Relaxed surfaces of Hf5ZrN3 (C2/m)

Miller indices refer to the conventional cell with roughly a = 10.0 Å, b = 7.6 Å, c = 8.3 Å, beta = 116.2°. A slab's termination, or an adsorbate's site, needn't be the most stable one. Unless it was free, the lattice is the bulk crystal's, which may come from another functional.

A (010) slab (20 Hf, 12 N and 4 Zr atoms), relaxed in RPBE with the first 18 atoms held:
36
Lattice="8.3285 0 0 -3.8976 9.0659 0 0 0 21.9251" pbc="T T F"
Hf 3.508 1.523 6.41
Hf 2.215 4.533 6.414
Hf 0.923 7.543 6.41
N 0 0 7.73
N -1.294 3.048 7.733
N 5.725 6.018 7.733
N 4.164 0 7.836
Zr 6.267 0.905 7.78
Hf 0.757 2.118 7.789
Hf 4.969 3.925 7.785
Hf -0.538 5.14 7.785
Hf 3.673 6.948 7.789
Zr -1.836 8.16 7.78
N 2.862 3.022 7.861
N 1.569 6.044 7.861
Hf 3.509 1.508 9.367
Hf 2.215 4.533 9.368
Hf 0.921 7.558 9.367
Hf 0.001 0 10.039
Hf -1.297 3.028 10.047
Hf 5.729 6.038 10.046
Hf 5.575 0.609 11.634
N -0.647 1.512 11.554
Hf 1.458 2.413 11.631
Zr 4.275 3.627 11.642
N -1.948 4.533 11.583
Zr 0.157 5.439 11.643
Hf 2.974 6.653 11.631
N 5.079 7.553 11.554
Hf -1.144 8.457 11.634
N 3.509 1.485 11.689
N 2.216 4.533 11.691
N 0.922 7.581 11.689
Hf 0 0 13
Hf -1.292 3.01 13.007
Hf 5.724 6.056 13.007

A (001) slab with N added as an adsorbate (10 Hf, 7 N and 2 Zr atoms), relaxed in RPBE with the first 11 atoms held:
19
Lattice="6.3206 0 0 -1.7343 6.078 0 0 0 21.4624" pbc="T T F"
N -0.604 5.225 6.324
Hf 5.703 0.466 6.379
Hf 2.527 0.858 6.598
Hf 4.455 3.412 6.598
Zr 1.229 3.842 6.725
N 4.342 1.493 7.73
Hf -0.621 5.238 8.738
Hf -0.169 2.081 8.971
N 1.185 3.875 8.971
Hf 2.539 5.67 8.971
Hf 2.99 2.513 9.204
N 6.074 0.059 10.232
Zr 1.197 4.064 11.351
Hf 4.453 4.215 11.413
Hf 1.362 0.922 11.482
N -0.255 2.455 11.548
Hf 4.544 1.091 11.556
N 2.913 2.504 11.621
N -0.239 5.204 12.399

A (010) slab with N added as an adsorbate (20 Hf, 13 N and 4 Zr atoms), relaxed in RPBE with the first 18 atoms held:
37
Lattice="8.3285 0 0 -3.8976 9.0659 0 0 0 21.9251" pbc="T T F"
Hf 3.508 1.523 6.41
Hf 2.215 4.533 6.414
Hf 0.923 7.543 6.41
N 0 0 7.73
N -1.294 3.048 7.733
N 5.725 6.018 7.733
N 4.164 0 7.836
Zr 6.267 0.905 7.78
Hf 0.757 2.118 7.789
Hf 4.969 3.925 7.785
Hf -0.538 5.14 7.785
Hf 3.673 6.948 7.789
Zr -1.836 8.16 7.78
N 2.862 3.022 7.861
N 1.569 6.044 7.861
Hf 3.509 1.508 9.367
Hf 2.215 4.533 9.368
Hf 0.921 7.558 9.367
Hf 8.316 0.019 10.046
Hf -1.276 3.029 10.022
Hf 5.729 6.017 10.059
N -3.199 7.579 11.442
Hf 5.572 0.626 11.579
N -0.629 1.523 11.574
Hf 1.467 2.429 11.63
Zr 4.297 3.615 11.587
N -1.932 4.527 11.589
Zr 0.166 5.437 11.635
Hf -1.139 8.459 11.643
N 3.502 1.481 11.688
N 2.212 4.53 11.707
N 0.916 7.584 11.705
Hf 2.984 6.653 11.776
Hf 7.019 3.007 12.989
Hf 5.603 6.068 13.107
Hf 4.363 8.964 13.095
N 3.918 7.058 13.711

A (010) slab with N added as an adsorbate (20 Hf, 13 N and 4 Zr atoms), relaxed in RPBE with the first 18 atoms held:
37
Lattice="8.3285 0 0 -3.8976 9.0659 0 0 0 21.9251" pbc="T T F"
Hf 3.508 1.523 6.41
Hf 2.215 4.533 6.414
Hf 0.923 7.543 6.41
N 0 0 7.73
N -1.294 3.048 7.733
N 5.725 6.018 7.733
N 4.164 0 7.836
Zr 6.267 0.905 7.78
Hf 0.757 2.118 7.789
Hf 4.969 3.925 7.785
Hf -0.538 5.14 7.785
Hf 3.673 6.948 7.789
Zr -1.836 8.16 7.78
N 2.862 3.022 7.861
N 1.569 6.044 7.861
Hf 3.509 1.508 9.367
Hf 2.215 4.533 9.368
Hf 0.921 7.558 9.367
Hf 0.015 0.002 10.012
Hf 7.027 3.001 10.058
Hf 5.706 6.058 10.058
N -1.91 4.551 11.443
Hf 5.59 0.597 11.584
N -0.637 1.505 11.565
Hf 1.466 2.41 11.622
Hf 2.966 6.665 11.582
N -3.242 7.568 11.575
Hf -1.136 8.469 11.631
N 3.501 1.486 11.706
N 2.205 4.527 11.708
Zr 0.154 5.439 11.656
N 0.912 7.574 11.691
Zr 4.286 3.629 11.824
Hf 4.412 9.06 12.978
Hf 6.923 3.034 13.106
Hf 5.664 5.958 13.107
N 5.286 4.061 13.763
